Relaxed surfaces of ZnGeRh2 (Fm-3m)

Miller indices refer to the conventional cell with roughly a = 6.0 Å. A slab's termination, or an adsorbate's site, needn't be the most stable one. Unless it was free, the lattice is the bulk crystal's, which may come from another functional.

A (110) slab (4 Ge, 8 Rh and 4 Zn atoms), relaxed in RPBE:
16
Lattice="4.3159 0 0 0 6.1036 0 0 0 20.8138" pbc="T T F"
Zn 0 0 6.883
Ge 0 3.052 7.169
Rh 2.158 1.54 7.302
Rh 2.158 4.563 7.302
Ge 2.158 0 9.308
Zn 2.158 3.052 9.348
Rh 0 1.525 9.373
Rh 0 4.578 9.373
Rh 2.158 1.526 11.44
Rh 2.158 4.577 11.44
Zn 0 0 11.466
Ge 0 3.052 11.506
Rh 0 1.512 13.512
Rh 0 4.592 13.512
Ge 2.158 0 13.645
Zn 2.158 3.052 13.931

A (110) slab with H added as an adsorbate (8 Ge, 1 H, 16 Rh and 8 Zn atoms), relaxed in RPBE with the first 16 atoms held:
33
Lattice="4.3159 6.1036 0 -4.3159 6.1036 0 0 0 20.8138" pbc="T T F"
Zn 0 0 5.633
Zn 0 6.104 5.633
Ge 0 3.052 5.919
Ge 0 9.155 5.919
Rh -2.158 4.563 6.052
Rh 2.158 4.563 6.052
Rh -2.158 7.644 6.052
Rh 2.158 7.644 6.052
Rh 0 1.525 8.123
Zn -2.158 3.052 8.098
Zn 2.158 3.052 8.098
Rh 0 4.578 8.123
Ge -2.158 6.104 8.058
Ge 2.158 6.104 8.058
Rh 0 7.629 8.123
Rh 0 10.682 8.123
Zn 0 0.019 10.217
Ge -0.004 3.052 10.248
Rh -2.156 4.58 10.192
Rh 2.156 4.575 10.198
Zn 0 6.085 10.217
Rh -2.16 7.632 10.198
Rh 2.16 7.627 10.192
Ge 0.003 9.155 10.264
Rh -0.019 1.565 12.309
Rh -0.019 4.539 12.309
Rh -0.002 7.571 12.253
Rh -0.002 10.739 12.253
Ge -2.161 6.108 12.432
Ge 2.155 6.099 12.432
Zn -2.089 9.155 12.672
Zn 2.099 9.155 12.671
H 0.276 3.052 13.337
